Relaxed point defects in CaY2O4 (Pnma)

Each is one defect in a periodic cell, named by the atoms that it adds and removes. Nearby atoms may have rearranged, and its site needn't be the most stable one. Unless it was free, the lattice is the bulk crystal's, which may come from another functional.

O in place of one Y atom (Ca12O49Y23, charge +1), loosely relaxed in r2SCAN:
84
Lattice="9.7755 0 0 0 10.1101 0 0 0 11.7188" pbc="T T T"
O 6.673 0.841 0.028
O 6.203 4.174 0.3
O 6.206 7.618 0.3
O 9.127 4.187 0.915
O 9.123 7.605 0.914
O 9.255 0.84 0.976
Y 0.987 2.549 1.218
Y 0.988 9.242 1.22
Y 4.159 4.176 1.334
Y 0.855 5.899 1.27
Y 4.161 7.617 1.334
Ca 7.518 2.484 1.695
Ca 7.311 5.894 1.699
Ca 7.524 9.305 1.707
O 4.235 0.842 1.904
O 2.163 4.223 2.265
O 2.165 7.571 2.269
O 2.147 0.841 2.365
O 4.74 1.999 2.468
O 4.857 5.896 2.505
O 4.738 9.792 2.469
O 0.022 2.52 3.283
O 9.709 5.895 3.285
O 0.013 9.269 3.278
O 7.036 0.843 3.616
O 6.957 4.124 3.553
O 6.955 7.665 3.559
Ca 2.413 5.894 4.086
Ca 2.402 2.53 4.197
Ca 2.406 9.261 4.201
Y 9.099 0.839 4.482
Y 9.046 4.203 4.469
Y 5.736 5.893 4.511
Y 9.047 7.587 4.469
Y 5.826 2.493 4.69
Y 5.828 9.303 4.69
O 4.219 4.117 4.84
O 4.222 7.675 4.841
O 4.22 0.842 4.97
O 1.307 0.841 5.649
O 1.298 4.203 5.6
O 1.298 7.588 5.598
O 8.347 2.527 5.959
O 8.376 5.896 5.951
O 8.344 9.263 5.959
O 5.586 5.897 6.78
O 5.617 2.509 6.88
O 5.619 9.282 6.878
Y 0.687 5.896 7.118
Y 0.659 2.518 7.199
Y 4.058 4.212 7.174
Y 4.058 7.581 7.174
Y 0.658 9.273 7.196
Y 4.019 0.839 7.263
Ca 7.345 0.843 7.613
Ca 7.319 4.207 7.622
Ca 7.319 7.589 7.631
O 2.723 2.555 7.997
O 2.74 5.898 7.989
O 2.72 9.235 8
O 9.6 0.84 8.279
O 9.685 4.235 8.271
O 9.685 7.557 8.27
O 4.874 4.211 9.249
O 4.876 7.582 9.246
O 4.751 0.841 9.357
O 7.588 2.581 9.496
O 7.592 9.213 9.502
O 7.619 5.893 9.57
Ca 2.472 4.211 9.961
Ca 2.473 7.582 9.966
Ca 2.516 0.841 10.197
Y 8.84 0.846 10.44
Y 8.964 4.201 10.368
Y 5.579 5.898 10.42
Y 8.964 7.585 10.368
Y 5.578 2.507 10.505
Y 5.577 9.285 10.506
O 0.7 2.51 10.681
O 0.763 5.895 10.713
O 0.696 9.281 10.681
O 3.42 2.726 11.502
O 3.423 9.07 11.504
O 3.567 5.898 11.623

O in place of one Y atom (Ca12O49Y23, charge -1), loosely relaxed in r2SCAN:
84
Lattice="9.7755 0 0 0 10.1101 0 0 0 11.7188" pbc="T T T"
O 6.191 0.834 0.091
O 6.237 7.616 0.104
O 6.254 4.244 0.163
O 9.007 0.866 0.968
O 9.008 4.244 1.022
O 8.995 7.575 1.001
Y 4.163 0.839 1.307
Y 0.823 2.54 1.337
Y 4.174 4.223 1.326
Y 0.789 5.912 1.344
Y 4.162 7.579 1.29
Y 0.798 9.282 1.317
Ca 7.273 5.923 1.745
Ca 7.295 9.278 1.731
Ca 7.348 2.561 1.767
O 2.111 0.848 2.148
O 2.122 7.602 2.145
O 2.133 4.224 2.17
O 5.014 9.239 2.339
O 5.048 2.54 2.364
O 4.935 5.905 2.455
O 9.758 2.543 3.391
O 0.052 5.904 3.434
O 9.769 9.278 3.38
O 6.995 0.814 3.677
O 6.994 4.199 3.686
O 7.01 7.557 3.668
Ca 2.344 2.474 4.23
Ca 2.377 5.913 4.166
Ca 2.35 9.319 4.171
Y 5.611 2.44 4.47
Y 5.616 9.243 4.505
O 4.114 0.825 4.574
Y 9.022 0.846 4.567
Y 9.023 4.221 4.573
Y 5.701 5.877 4.58
Y 9.041 7.602 4.565
O 4.084 7.556 4.832
O 4.145 4.121 4.906
O 1.242 0.877 5.632
O 1.338 4.213 5.691
O 1.336 7.585 5.672
O 8.351 2.533 6.095
O 8.426 5.9 6.063
O 8.542 9.298 6.089
O 5.853 8.908 6.676
O 5.587 5.768 6.807
O 5.602 2.356 6.977
Y 0.687 2.541 7.226
Y 3.927 4.186 7.213
Y 0.711 5.902 7.227
Y 4.067 7.694 7.165
Y 0.773 9.269 7.205
Ca 7.194 0.563 7.503
O 4.806 1.199 7.478
Ca 7.355 7.432 7.574
Ca 7.348 4.156 7.666
O 2.762 5.914 8.067
O 2.701 9.095 8.221
O 2.573 2.793 8.265
O 9.632 4.239 8.329
O 9.726 7.581 8.358
O 0.259 0.838 8.486
O 5.024 0.994 8.916
O 4.974 4.176 9.168
O 4.954 7.589 9.18
O 7.631 5.903 9.535
O 7.64 9.32 9.491
Ca 2.471 0.876 9.633
O 7.669 2.539 9.571
Ca 2.425 7.607 9.979
Ca 2.431 4.207 10.06
Y 5.577 5.9 10.338
Y 8.968 0.866 10.4
Y 8.92 4.239 10.449
Y 8.902 7.607 10.419
Y 5.603 9.245 10.369
Y 5.651 2.595 10.461
O 0.689 2.603 10.824
O 0.693 5.915 10.789
O 0.673 9.226 10.812
O 3.596 9.283 11.449
O 3.601 2.55 11.496
O 3.574 5.891 11.499

O in place of one Y atom (Ca12O49Y23, charge -3), loosely relaxed in r2SCAN:
84
Lattice="9.7755 0 0 0 10.1101 0 0 0 11.7188" pbc="T T T"
O 6.274 4.244 0.195
O 6.278 7.55 0.212
O 6.236 0.851 0.263
O 9.084 0.845 0.903
O 9.035 4.252 0.984
O 9.042 7.558 1.003
Y 0.839 2.529 1.292
Y 4.191 4.221 1.318
Y 0.819 5.897 1.329
Y 0.862 9.274 1.317
Y 4.185 0.844 1.361
Y 4.212 7.578 1.369
Ca 7.293 5.898 1.73
Ca 7.339 2.531 1.769
Ca 7.349 9.276 1.762
O 2.121 0.864 2.181
O 2.14 4.208 2.176
O 2.143 7.576 2.173
O 5.019 2.569 2.385
O 5.046 9.248 2.391
O 4.953 5.883 2.487
O 9.696 2.537 3.305
O 9.738 9.299 3.339
O 0.075 5.907 3.397
O 6.988 0.855 3.678
O 7.016 4.228 3.676
O 7.02 7.581 3.672
Ca 2.363 2.504 4.166
Ca 2.417 5.913 4.163
Ca 2.382 9.361 4.285
Y 5.624 2.517 4.536
Y 9.059 4.222 4.535
Y 9.066 7.601 4.523
Y 5.637 9.298 4.538
O 4.118 0.855 4.574
Y 9 0.87 4.578
Y 5.734 5.901 4.584
O 4.121 7.579 4.839
O 4.113 4.224 4.854
O 1.21 0.934 5.547
O 1.338 4.238 5.638
O 1.332 7.578 5.652
O 8.519 2.591 6.045
O 8.438 5.91 6.031
O 8.546 9.253 6.032
O 5.77 2.739 6.729
O 5.839 9.004 6.716
O 5.611 5.91 6.824
Y 0.707 9.288 7.147
Y 0.742 2.552 7.177
Y 4.094 4.128 7.193
Y 0.757 5.915 7.213
Y 4.12 7.668 7.186
O 2.981 9.731 7.229
Ca 7.393 4.194 7.546
Ca 7.413 7.562 7.547
Ca 6.635 0.825 7.652
O 2.792 5.905 8.06
O 2.654 2.817 8.186
O 9.697 4.242 8.321
O 9.681 7.585 8.306
O 2.57 8.897 8.4
O 0.45 0.846 8.488
O 4.953 4.194 9.249
O 5.021 0.831 9.262
O 4.918 7.617 9.267
Ca 2.721 0.9 9.44
O 7.689 2.493 9.543
O 7.657 5.906 9.543
O 7.683 9.312 9.566
Ca 2.469 4.195 9.999
Ca 2.507 7.518 10.141
Y 9.082 0.842 10.332
Y 8.925 4.216 10.414
Y 5.62 5.901 10.368
Y 8.938 7.595 10.417
Y 5.643 2.526 10.453
Y 5.639 9.27 10.479
O 0.716 2.644 10.792
O 0.738 5.905 10.766
O 0.718 9.153 10.816
O 3.594 2.556 11.527
O 3.58 5.904 11.532
O 3.599 9.217 11.577

O in place of one Y atom (Ca12O49Y23, charge -5), loosely relaxed in r2SCAN:
84
Lattice="9.7755 0 0 0 10.1101 0 0 0 11.7188" pbc="T T T"
O 6.347 4.268 0.138
O 6.243 7.536 0.246
O 6.208 0.829 0.335
O 9.06 0.87 0.867
O 9.042 4.228 0.998
O 9.026 7.529 0.989
Y 0.826 2.512 1.278
Y 4.192 4.24 1.294
Y 0.769 9.262 1.305
Y 0.798 5.886 1.354
Y 4.19 7.571 1.375
Y 4.203 0.872 1.553
Ca 7.418 2.543 1.765
Ca 7.283 5.916 1.753
Ca 7.279 9.248 1.983
O 2.032 0.833 2.077
O 2.141 4.184 2.185
O 2.099 7.581 2.171
O 5.204 2.665 2.259
O 4.995 5.858 2.45
O 4.991 9.19 2.48
O 9.616 2.502 3.312
O 9.602 9.333 3.332
O 0.021 5.888 3.394
O 7.035 4.206 3.693
O 7.049 7.525 3.653
O 6.876 0.792 3.834
O 3.971 1.098 4.064
Ca 2.188 9.495 4.114
Ca 2.262 2.617 4.191
Ca 2.437 5.946 4.217
Y 5.591 2.576 4.464
Y 9.045 4.212 4.568
Y 5.788 5.931 4.628
Y 9.042 7.602 4.583
Y 8.893 0.846 4.718
Y 5.174 9.386 4.709
O 4.075 4.216 4.849
O 4.186 7.333 4.788
O 1.166 1.043 5.553
O 1.281 7.43 5.614
O 1.313 4.229 5.674
O 3.273 9.41 6.003
O 8.488 2.612 6.116
O 8.423 5.902 6.066
O 8.762 9.22 6.13
O 5.723 2.7 6.686
O 5.969 9.032 6.715
O 5.646 5.846 6.87
Y 1.15 9.294 7.089
Y 0.729 2.548 7.24
Y 4.091 4.147 7.193
Y 0.758 5.925 7.244
Y 4.114 7.788 7.232
Ca 7.353 4.231 7.55
Ca 7.516 7.668 7.584
Ca 6.641 0.87 7.693
O 2.798 5.902 8.098
O 2.665 2.797 8.217
O 9.679 4.246 8.362
O 0.053 7.627 8.36
O 0.519 0.8 8.483
O 2.716 8.977 8.539
O 5.042 0.844 9.296
O 4.981 4.16 9.255
O 5.052 7.634 9.259
O 7.684 5.918 9.542
Ca 2.715 0.852 9.608
O 7.676 2.458 9.551
O 7.69 9.297 9.597
Ca 2.458 4.199 10
Ca 2.458 7.555 10.112
Y 9.102 0.817 10.29
Y 5.629 5.907 10.345
Y 8.884 4.207 10.442
Y 8.962 7.584 10.41
Y 5.636 2.509 10.524
Y 5.631 9.275 10.545
O 0.711 2.64 10.782
O 0.718 5.869 10.8
O 0.704 9.167 10.849
O 3.592 5.891 11.52
O 3.577 2.556 11.557
O 3.62 9.24 11.634

O in place of one Y atom (Ca12O49Y23, charge -2, atomic moments summing to 0.8 μB), loosely relaxed in r2SCAN:
84
Lattice="9.7755 0 0 0 10.1101 0 0 0 11.7188" pbc="T T T"
O 6.25 4.22 0.243
O 6.223 0.848 0.275
O 6.253 7.575 0.259
O 9.068 0.845 0.9
O 9.041 4.25 0.966
O 9.048 7.561 0.985
Y 4.141 0.846 1.287
Y 0.829 2.532 1.271
Y 4.188 4.213 1.348
Y 0.833 5.9 1.311
Y 0.851 9.274 1.295
Y 4.206 7.589 1.394
Ca 7.331 2.522 1.74
Ca 7.306 5.902 1.728
Ca 7.337 9.29 1.73
O 2.109 0.865 2.18
O 2.132 4.205 2.188
O 2.138 7.587 2.2
O 4.916 2.511 2.48
O 4.943 5.885 2.501
O 4.927 9.308 2.493
O 9.702 2.545 3.293
O 9.748 9.289 3.33
O 0.055 5.903 3.371
O 6.982 0.85 3.68
O 7.014 4.229 3.656
O 7.016 7.586 3.651
Ca 2.36 2.555 4.115
Ca 2.421 5.907 4.155
Ca 2.381 9.281 4.209
Y 9.068 4.223 4.528
Y 9.074 7.592 4.513
O 4.109 0.856 4.612
Y 9.021 0.869 4.553
Y 5.736 2.582 4.561
Y 5.728 5.904 4.6
Y 5.749 9.228 4.567
O 4.142 4.226 4.87
O 4.151 7.576 4.855
O 1.26 0.936 5.515
O 1.342 4.234 5.615
O 1.332 7.575 5.626
O 8.491 2.581 6.017
O 8.443 5.91 6.023
O 8.532 9.257 6.004
O 5.764 2.715 6.746
O 5.842 9.019 6.743
O 5.63 5.908 6.833
Y 0.704 9.281 7.144
Y 0.741 2.558 7.172
Y 4.092 4.139 7.204
Y 0.765 5.91 7.208
Y 4.126 7.658 7.188
O 2.938 9.71 7.203
Ca 7.392 4.203 7.561
Ca 7.418 7.559 7.56
Ca 6.693 0.824 7.683
O 2.786 5.913 8.071
O 2.639 2.837 8.205
O 9.687 4.243 8.303
O 9.696 7.577 8.302
O 2.599 8.915 8.405
O 0.434 0.848 8.459
O 5.019 0.833 9.269
O 4.957 4.209 9.258
O 4.917 7.596 9.28
Ca 2.707 0.921 9.454
O 7.682 2.5 9.545
O 7.646 5.908 9.565
O 7.679 9.299 9.565
Ca 2.475 4.213 10.013
Ca 2.511 7.52 10.131
Y 9.083 0.841 10.318
Y 5.644 2.528 10.441
Y 8.946 4.222 10.402
Y 5.616 5.9 10.407
Y 8.959 7.586 10.409
Y 5.638 9.266 10.462
O 0.719 2.63 10.773
O 0.75 5.901 10.753
O 0.722 9.165 10.798
O 3.597 2.567 11.522
O 3.576 5.903 11.569
O 3.604 9.207 11.576

O in place of one Y atom (Ca12O49Y23, charge -4, atomic moments summing to 0.9 μB), loosely relaxed in r2SCAN:
84
Lattice="9.7755 0 0 0 10.1101 0 0 0 11.7188" pbc="T T T"
O 6.323 4.273 0.179
O 6.213 0.842 0.331
O 6.249 7.547 0.258
O 9.062 0.867 0.871
O 9.041 4.23 0.996
O 9.018 7.542 0.993
Y 0.828 2.521 1.287
Y 4.186 4.252 1.319
Y 0.799 5.895 1.348
Y 4.172 7.583 1.344
Y 0.769 9.272 1.279
Y 4.204 0.885 1.514
Ca 7.396 2.544 1.758
Ca 7.277 5.919 1.765
Ca 7.293 9.261 1.916
O 2.05 0.838 2.099
O 2.134 4.199 2.2
O 2.095 7.605 2.177
O 5.173 2.661 2.296
O 4.951 5.899 2.489
O 4.981 9.205 2.45
O 9.641 2.502 3.323
O 9.622 9.323 3.324
O 9.771 5.895 3.382
O 7.019 4.248 3.708
O 6.979 7.603 3.716
O 6.915 0.801 3.807
Ca 2.198 9.473 4.019
O 4.018 1.064 4.181
Ca 2.293 2.597 4.198
Ca 2.4 5.931 4.202
Y 5.609 2.571 4.49
Y 9.047 4.21 4.565
Y 5.754 5.928 4.629
Y 9.025 7.599 4.571
Y 5.334 9.364 4.644
Y 8.931 0.848 4.696
O 4.118 7.411 4.847
O 4.086 4.23 4.862
O 1.228 0.964 5.57
O 1.247 7.427 5.612
O 1.317 4.218 5.666
O 3.328 9.229 5.889
O 8.506 2.594 6.102
O 8.419 5.897 6.069
O 8.72 9.22 6.119
O 5.743 2.718 6.706
O 5.946 9.045 6.742
O 5.63 5.869 6.869
Y 1.049 9.249 7.102
Y 0.736 2.531 7.237
Y 4.091 4.128 7.207
Y 0.756 5.903 7.235
Y 4.17 7.716 7.289
Ca 7.364 4.237 7.563
Ca 7.523 7.67 7.579
Ca 6.673 0.879 7.701
O 2.799 5.905 8.099
O 2.666 2.786 8.22
O 9.687 4.23 8.355
O 0.049 7.615 8.357
O 2.733 9.007 8.449
O 0.494 0.786 8.477
O 5.042 0.853 9.294
O 4.976 4.179 9.264
O 5.024 7.624 9.303
O 7.681 5.913 9.546
Ca 2.707 0.854 9.608
O 7.676 2.467 9.561
O 7.687 9.295 9.592
Ca 2.467 4.205 10.01
Ca 2.454 7.576 10.077
Y 9.093 0.825 10.295
Y 8.903 4.206 10.436
Y 5.637 5.901 10.38
Y 8.951 7.582 10.415
Y 5.631 2.521 10.514
Y 5.635 9.29 10.536
O 0.717 2.633 10.786
O 0.717 5.878 10.797
O 0.707 9.164 10.827
O 3.582 5.9 11.529
O 3.582 2.568 11.571
O 3.606 9.262 11.607

Ca in place of one O atom (Ca13O47Y24, charge +2), loosely relaxed in r2SCAN:
84
Lattice="9.7755 0 0 0 10.1101 0 0 0 11.7188" pbc="T T T"
O 6.345 0.842 0.034
O 6.25 4.187 0.17
O 6.25 7.607 0.17
Y 4.2 0.843 0.762
O 9.09 4.228 0.987
O 9.09 7.567 0.987
O 9.056 0.842 1.074
Y 0.853 2.533 1.32
Y 0.889 5.897 1.285
Y 0.853 9.261 1.32
Y 4.206 4.194 1.354
Y 4.206 7.602 1.355
Ca 7.264 2.546 1.697
Ca 7.351 5.897 1.713
Ca 7.265 9.249 1.697
O 2.285 0.842 2.11
O 2.173 4.209 2.263
O 2.172 7.586 2.263
O 5.02 2.427 2.356
O 5.021 9.368 2.356
O 4.906 5.897 2.492
Ca 4.141 0.842 3.437
O 0.079 2.55 3.41
O 0.095 5.898 3.372
O 0.079 9.244 3.41
O 7.056 4.251 3.62
O 7.055 7.543 3.62
O 6.928 0.843 3.829
Ca 2.444 5.899 4.091
Ca 2.246 2.804 4.259
Ca 2.244 8.994 4.261
Y 9.083 0.842 4.471
Y 9.067 4.259 4.514
Y 5.714 5.898 4.531
Y 9.067 7.536 4.515
Y 6.06 2.66 4.845
Y 6.061 9.136 4.844
O 4.225 4.159 4.902
O 4.223 7.633 4.902
O 1.273 0.841 5.659
O 1.316 4.241 5.691
O 1.316 7.554 5.691
O 8.296 2.549 5.978
O 8.423 5.897 6.042
O 8.295 9.247 5.977
O 5.603 5.897 6.802
O 5.633 2.529 7.015
O 5.631 9.267 7.013
Y 0.652 2.528 7.21
Y 4.017 4.228 7.175
Y 0.68 5.897 7.227
Y 4.017 7.567 7.174
Y 0.651 9.267 7.211
Y 4.041 0.842 7.28
Ca 7.395 0.843 7.628
Ca 7.354 4.276 7.646
Ca 7.351 7.519 7.648
O 2.693 2.53 8.032
O 2.726 5.898 8.036
O 2.693 9.264 8.033
O 9.683 4.207 8.332
O 9.681 7.588 8.332
O 9.761 0.843 8.4
O 4.805 4.281 9.229
O 4.809 7.514 9.226
O 4.671 0.842 9.39
O 7.648 2.532 9.479
O 7.618 5.897 9.535
O 7.648 9.263 9.479
Ca 2.228 0.844 9.854
Ca 2.48 4.238 10.012
Ca 2.48 7.559 10.012
Y 5.613 2.592 10.247
Y 5.613 9.203 10.248
Y 8.937 4.212 10.433
Y 5.588 5.898 10.445
Y 8.937 7.582 10.434
Y 8.824 0.842 10.511
O 0.725 5.897 10.73
O 0.668 2.5 10.782
O 0.669 9.294 10.782
O 3.514 2.638 11.46
O 3.516 9.156 11.46
O 3.526 5.898 11.581

Ca in place of one O atom (Ca13O47Y24, charge +4), loosely relaxed in r2SCAN:
84
Lattice="9.7755 0 0 0 10.1101 0 0 0 11.7188" pbc="T T T"
O 6.277 0.84 0.241
O 6.229 4.159 0.264
O 6.229 7.631 0.265
O 9.112 4.179 0.945
O 9.115 7.614 0.944
O 9.119 0.839 0.965
Y 4.243 0.837 1.159
Y 0.913 2.524 1.26
Y 0.867 5.895 1.287
Y 0.919 9.268 1.26
Y 4.231 4.194 1.42
Y 4.231 7.597 1.421
Ca 7.466 2.538 1.648
Ca 7.47 9.251 1.648
Ca 7.333 5.896 1.721
O 2.158 4.247 2.199
O 2.158 7.543 2.2
O 2.22 0.845 2.27
O 4.914 5.895 2.533
O 4.698 2.381 2.81
O 4.685 9.41 2.821
O 0.045 2.568 3.374
O 0.088 5.896 3.381
O 0.047 9.223 3.372
O 7.066 4.275 3.57
O 7.065 7.518 3.569
O 7.021 0.838 3.697
Ca 3.676 0.85 3.988
Ca 2.207 3.01 4.109
Ca 2.475 5.896 4.127
Ca 2.213 8.783 4.108
Y 9.104 0.84 4.446
Y 9.056 4.27 4.545
Y 9.056 7.521 4.544
Y 6.069 2.695 4.603
Y 5.705 5.897 4.581
Y 6.065 9.092 4.604
O 4.173 4.243 4.91
O 4.172 7.546 4.912
O 1.933 0.839 5.579
O 1.301 4.253 5.698
O 1.302 7.537 5.695
O 8.306 2.523 5.934
O 8.309 9.269 5.936
O 8.392 5.896 6.056
O 5.409 2.35 6.658
O 5.417 9.428 6.667
O 5.614 5.891 6.84
Y 0.711 2.562 7.217
Y 4.027 4.219 7.18
Y 0.693 5.896 7.249
Y 4.028 7.565 7.182
Y 0.711 9.229 7.215
Y 3.927 0.836 7.4
Ca 7.335 0.842 7.503
Ca 7.343 4.28 7.683
Ca 7.341 7.519 7.68
O 2.692 2.579 8.149
O 2.752 5.892 8.07
O 2.692 9.205 8.148
O 9.656 0.84 8.196
O 9.665 4.185 8.296
O 9.664 7.607 8.295
O 4.944 4.205 9.202
O 4.942 7.583 9.206
O 4.761 0.84 9.356
O 7.636 2.521 9.515
O 7.635 9.269 9.515
O 7.648 5.895 9.564
Ca 2.518 4.219 10.035
Ca 2.518 7.575 10.035
Ca 2.425 0.842 10.074
Y 8.944 0.84 10.358
Y 5.637 2.553 10.398
Y 8.976 4.206 10.408
Y 5.6 5.894 10.433
Y 8.977 7.583 10.406
Y 5.636 9.238 10.4
O 0.753 2.501 10.716
O 0.758 5.895 10.71
O 0.753 9.289 10.716
O 3.551 2.538 11.608
O 3.608 5.896 11.604
O 3.55 9.249 11.608

Ca in place of one O atom (Ca13O47Y24, charge -2), loosely relaxed in r2SCAN:
84
Lattice="9.7755 0 0 0 10.1101 0 0 0 11.7188" pbc="T T T"
O 6.218 0.842 0.273
O 6.223 4.171 0.272
O 6.222 7.625 0.271
O 9.138 0.84 0.88
O 9.117 4.186 0.859
O 9.117 7.608 0.857
Y 0.932 2.529 1.222
Y 0.931 9.263 1.219
Y 4.22 0.842 1.291
Y 0.844 5.897 1.257
Y 4.254 4.197 1.437
Y 4.253 7.598 1.436
Ca 7.494 2.517 1.763
Ca 7.365 5.895 1.783
Ca 7.491 9.276 1.76
O 2.108 0.839 2.062
O 2.145 4.305 2.16
O 2.145 7.489 2.162
O 4.964 5.898 2.515
O 4.459 2.429 2.84
O 4.461 9.365 2.838
O 9.588 5.897 3.213
O 0.006 2.593 3.263
O 0.01 9.201 3.266
O 7.096 0.842 3.447
O 7.025 4.168 3.464
O 7.026 7.625 3.464
Ca 2.336 3.12 4.1
Ca 2.328 8.684 4.095
Ca 3.28 0.843 4.188
Ca 2.557 5.901 4.176
Y 9.097 0.841 4.415
Y 8.974 4.227 4.479
Y 8.973 7.566 4.478
Y 5.804 5.9 4.632
Y 5.81 2.557 4.735
Y 5.812 9.238 4.733
O 4.159 4.45 4.899
O 4.159 7.349 4.9
O 1.338 0.842 5.543
O 1.241 4.327 5.603
O 1.245 7.465 5.601
O 8.403 2.51 5.925
O 8.4 9.283 5.922
O 8.323 5.897 5.963
O 5.656 5.899 6.924
O 5.751 2.619 6.995
O 5.748 9.178 6.992
Y 0.812 2.519 7.093
Y 0.811 9.274 7.093
Y 4.098 0.842 7.208
Y 4.058 4.153 7.15
Y 0.684 5.897 7.184
Y 4.059 7.64 7.15
Ca 7.399 0.845 7.481
Ca 7.341 4.23 7.583
Ca 7.342 7.572 7.582
O 2.718 5.897 8.009
O 9.734 0.841 8.214
O 2.702 2.546 8.248
O 9.672 4.165 8.229
O 9.671 7.627 8.228
O 2.702 9.25 8.246
O 4.841 0.843 9.337
O 4.826 4.23 9.318
O 4.826 7.567 9.318
O 7.67 2.521 9.592
O 7.657 5.895 9.578
O 7.669 9.272 9.591
Ca 2.51 0.844 9.957
Ca 2.545 4.203 10.006
Ca 2.546 7.595 10.004
Y 9.009 0.842 10.33
Y 8.996 4.203 10.348
Y 8.996 7.591 10.347
Y 5.627 2.542 10.413
Y 5.627 9.255 10.413
Y 5.599 5.898 10.456
O 0.784 2.526 10.689
O 0.782 5.896 10.666
O 0.784 9.267 10.688
O 3.571 2.549 11.614
O 3.599 5.897 11.611
O 3.571 9.247 11.613

Ca in place of one O atom (Ca13O47Y24, charge -4), relaxed in r2SCAN:
84
Lattice="9.7755 0 0 0 10.1101 0 0 0 11.7188" pbc="T T T"
O 6.207 7.614 0.231
O 6.21 0.839 0.285
O 6.219 4.165 0.313
O 9.129 7.608 0.818
O 9.158 0.852 0.867
O 9.137 4.17 0.858
Y 0.962 2.523 1.23
Y 0.923 9.256 1.22
Y 4.215 0.827 1.303
Y 0.831 5.902 1.28
Y 4.254 4.19 1.469
Y 4.288 7.6 1.469
Ca 7.503 9.287 1.73
Ca 7.516 2.519 1.786
Ca 7.383 5.898 1.783
O 2.103 0.824 2.105
O 2.138 4.305 2.204
O 2.142 7.49 2.152
O 4.884 5.883 2.579
O 4.443 9.361 2.84
O 4.466 2.412 2.869
O 9.774 2.585 3.243
O 9.486 5.925 3.177
O 6.988 7.644 3.237
O 9.718 9.191 3.249
O 7.105 0.854 3.4
O 7.034 4.173 3.465
Ca 2.374 3.066 4.126
Ca 2.24 8.671 4.096
Ca 3.351 0.79 4.228
Ca 2.634 5.878 4.17
Y 9.081 0.841 4.415
Y 9 4.236 4.462
Y 8.809 7.58 4.529
Y 5.851 5.967 4.678
Y 5.844 2.565 4.777
Y 5.852 9.176 4.759
O 4.123 7.335 4.918
O 4.192 4.433 4.951
O 1.351 0.859 5.502
O 1.275 4.312 5.584
O 1.183 7.454 5.575
O 8.421 2.532 5.927
O 8.389 5.794 6.001
O 8.49 9.375 5.978
O 5.671 5.825 7.03
Y 0.848 2.52 7.08
O 5.785 2.647 7.056
Y 0.701 5.897 7.148
Y 0.847 9.269 7.067
Y 4.174 0.843 7.236
Y 4.088 4.16 7.176
Y 4.134 7.651 7.164
O 5.744 9.253 7.227
Ca 7.437 0.846 7.443
Ca 7.351 7.577 7.436
Ca 7.391 4.238 7.577
O 2.731 5.9 8.004
O 0.031 0.848 8.239
O 9.711 7.624 8.231
O 2.708 2.549 8.262
O 9.734 4.16 8.253
O 2.719 9.25 8.271
O 4.779 0.878 9.422
O 4.785 4.207 9.387
O 4.768 7.537 9.374
O 7.682 2.531 9.623
O 7.67 5.853 9.625
O 7.687 9.3 9.664
Ca 2.49 0.841 9.941
Ca 2.544 4.198 10.02
Ca 2.53 7.591 9.998
Y 9.03 0.845 10.328
Y 8.981 7.586 10.314
Y 9.027 4.202 10.357
Y 5.611 9.248 10.376
Y 5.639 2.541 10.457
Y 5.596 5.888 10.467
O 0.81 2.53 10.703
O 0.802 5.892 10.684
O 0.794 9.266 10.692
O 3.609 5.875 11.647
O 3.567 9.24 11.632
O 3.543 2.553 11.668

Ca in place of one O atom (Ca13O47Y24, charge +3, atomic moments summing to 0.5 μB), loosely relaxed in r2SCAN:
84
Lattice="9.7755 0 0 0 10.1101 0 0 0 11.7188" pbc="T T T"
O 6.277 0.839 0.236
O 6.222 4.163 0.293
O 6.222 7.626 0.294
O 9.09 4.194 0.925
O 9.091 7.597 0.924
O 9.106 0.84 0.951
Y 4.229 0.84 1.103
Y 0.898 2.532 1.237
Y 0.9 9.258 1.236
Y 0.848 5.895 1.285
Y 4.226 4.187 1.437
Y 4.226 7.602 1.438
Ca 7.451 2.527 1.702
Ca 7.343 5.894 1.736
Ca 7.455 9.262 1.701
O 2.152 0.841 2.081
O 2.143 4.26 2.213
O 2.143 7.529 2.214
O 4.861 5.894 2.584
O 4.636 2.373 2.779
O 4.627 9.417 2.784
O 0.026 2.595 3.331
O -0.001 5.895 3.348
O 0.028 9.196 3.33
O 7.007 4.228 3.598
O 7.006 7.562 3.598
O 7.053 0.839 3.672
Ca 3.491 0.845 3.859
Ca 2.18 3.045 4.132
Ca 2.467 5.896 4.13
Ca 2.185 8.748 4.131
Y 9.161 0.84 4.432
Y 9.01 4.256 4.54
Y 9.011 7.536 4.54
Y 5.712 5.895 4.606
Y 5.975 2.618 4.657
Y 5.973 9.172 4.655
O 4.168 4.207 4.952
O 4.167 7.579 4.952
O 1.648 0.842 5.442
O 1.274 4.287 5.67
O 1.275 7.504 5.669
O 8.412 2.494 5.961
O 8.366 5.896 6.04
O 8.414 9.297 5.962
O 5.637 2.503 6.86
O 5.619 5.894 6.867
O 5.637 9.285 6.858
Y 0.726 2.546 7.18
Y 4.067 4.222 7.219
Y 0.691 5.896 7.239
Y 4.067 7.566 7.219
Y 0.726 9.245 7.18
Y 4.116 0.839 7.343
Ca 7.441 0.841 7.531
Ca 7.345 4.239 7.651
Ca 7.345 7.554 7.65
O 2.752 2.523 8.049
O 2.753 9.266 8.048
O 2.749 5.894 8.063
O 9.745 0.84 8.257
O 9.683 4.174 8.281
O 9.683 7.617 8.281
O 4.881 4.229 9.282
O 4.882 7.561 9.281
O 4.792 0.839 9.366
O 7.663 2.524 9.535
O 7.664 9.265 9.535
O 7.652 5.895 9.571
Ca 2.417 0.842 9.968
Ca 2.542 4.229 10.054
Ca 2.542 7.565 10.054
Y 8.955 0.84 10.382
Y 5.651 2.558 10.398
Y 8.991 4.211 10.391
Y 8.992 7.579 10.39
Y 5.652 9.231 10.399
Y 5.615 5.895 10.48
O 0.771 2.512 10.701
O 0.779 5.895 10.705
O 0.772 9.278 10.701
O 3.567 2.567 11.58
O 3.594 5.895 11.627
O 3.567 9.222 11.581
